Relaxed surfaces of SrBeF4 (I41/amd)

Miller indices refer to the conventional cell with roughly a = 7.2 Å, c = 6.4 Å. A slab's termination, or an adsorbate's site, needn't be the most stable one. Unless it was free, the lattice is the bulk crystal's, which may come from another functional.

A (100) slab (6 Be, 24 F and 6 Sr atoms), relaxed in r2SCAN:
36
Lattice="6.2922 0 0 0 7.236 0 0 0 25.0997" pbc="T T F"
F 0.155 1.809 7.748
F 6.137 5.427 7.748
F 4.451 0.594 8.863
Be 5.451 1.809 8.883
F 4.451 3.024 8.863
F 1.841 4.212 8.863
Be 0.841 5.427 8.883
F 1.841 6.642 8.863
Sr 2.238 1.809 8.953
Sr 4.054 5.427 8.953
F 0.058 1.809 10.19
F 6.234 5.427 10.19
F 2.929 1.809 11.315
F 3.363 5.427 11.315
F 4.851 0.573 12.55
Sr 0.743 1.809 12.55
Be 3.893 1.809 12.55
F 4.851 3.045 12.55
F 1.441 4.191 12.55
Be 2.399 5.427 12.55
Sr 5.549 5.427 12.55
F 1.441 6.663 12.55
F 2.929 1.809 13.785
F 3.363 5.427 13.785
F 0.058 1.809 14.909
F 6.234 5.427 14.909
Sr 2.238 1.809 16.147
Sr 4.054 5.427 16.147
F 4.451 0.594 16.237
Be 5.451 1.809 16.217
F 4.451 3.024 16.237
F 1.841 4.212 16.237
Be 0.841 5.427 16.217
F 1.841 6.642 16.237
F 0.155 1.809 17.351
F 6.137 5.427 17.351

A (310) slab (10 Be, 40 F and 10 Sr atoms), relaxed in r2SCAN:
60
Lattice="6.2922 0 0 -3.1461 11.4411 0 0 0 28.0342" pbc="T T F"
F 3.523 7.181 7.744
F 1.418 8.538 8.427
Be 2.457 7.475 8.801
Sr -0.686 7.461 8.918
F 3.092 3.687 9.023
F 1.51 6.243 9.198
F -1.193 5.199 9.689
F 3.265 0.078 9.906
F 3.374 7.9 10.047
Be 4.081 4.058 10.099
Sr 1.004 4.042 10.17
F 5.059 2.878 10.454
F 1.296 1.636 10.552
Be 2.279 0.489 10.98
Sr 5.365 0.515 11.017
F -0.152 8.138 11.17
F 3.173 4.459 11.343
F -1.868 10.777 11.364
F 1.74 9.732 11.933
F 3.187 0.937 12.196
Sr -2.354 8.567 12.314
Be 0.8 8.561 12.333
F 0.255 4.813 12.4
F 1.763 7.403 12.744
F -1.671 6.353 13.203
F -0.244 1.307 13.272
F -0.171 8.984 13.473
Be -0.713 5.177 13.576
Sr 2.434 5.187 13.598
F 4.613 4.001 13.951
F 1.679 2.864 14.084
Sr 3.858 1.678 14.436
Be 0.713 1.687 14.458
F 3.317 9.321 14.561
F 1.671 0.512 14.831
F 0.244 5.558 14.762
F 1.383 10.902 15.29
F -0.255 2.052 15.634
Sr -0.792 9.739 15.72
Be 2.347 9.745 15.702
F 3.106 5.927 15.838
F 1.406 8.574 16.101
F 3.119 2.406 16.691
F -1.278 7.529 16.67
F 3.298 10.168 16.864
Sr 0.927 6.35 17.017
Be 4.013 6.376 17.054
F -1.296 5.229 17.482
F 1.234 3.987 17.58
Be 2.211 2.806 17.935
Sr 5.289 2.822 17.864
F -0.227 10.406 17.988
F 3.027 6.787 18.128
F 1.193 1.665 18.345
F 4.782 0.622 18.836
F 3.201 3.178 19.011
Sr -2.46 10.844 19.117
Be 0.69 10.831 19.233
F 1.728 9.768 19.608
F -0.377 11.125 20.29

A (110) slab (4 Be, 16 F and 4 Sr atoms), relaxed in r2SCAN:
24
Lattice="6.0065 0 0 -2.7107 5.36 0 0 0 24.817" pbc="T T F"
F 4.071 2.728 7.676
F -2.131 5.312 7.676
Be -2.033 4.02 8.489
Sr 2.326 1.34 8.591
F 2.677 3.72 9.391
F -0.736 4.32 9.391
F 4.067 0.989 10.266
F 0.584 1.691 10.266
Be -0.678 1.34 11.122
Sr 0.97 4.02 11.134
F 5.566 0.07 11.995
F -0.915 2.61 11.995
F 2.563 0.07 12.822
F 2.088 2.61 12.822
Be 2.326 1.34 13.695
Sr -2.033 4.02 13.683
F 1.064 0.989 14.551
F 3.587 1.691 14.551
F -0.326 3.72 15.426
F 2.267 4.32 15.426
Sr -0.678 1.34 16.226
Be 0.97 4.02 16.328
F 1.068 2.728 17.141
F 0.872 5.312 17.141
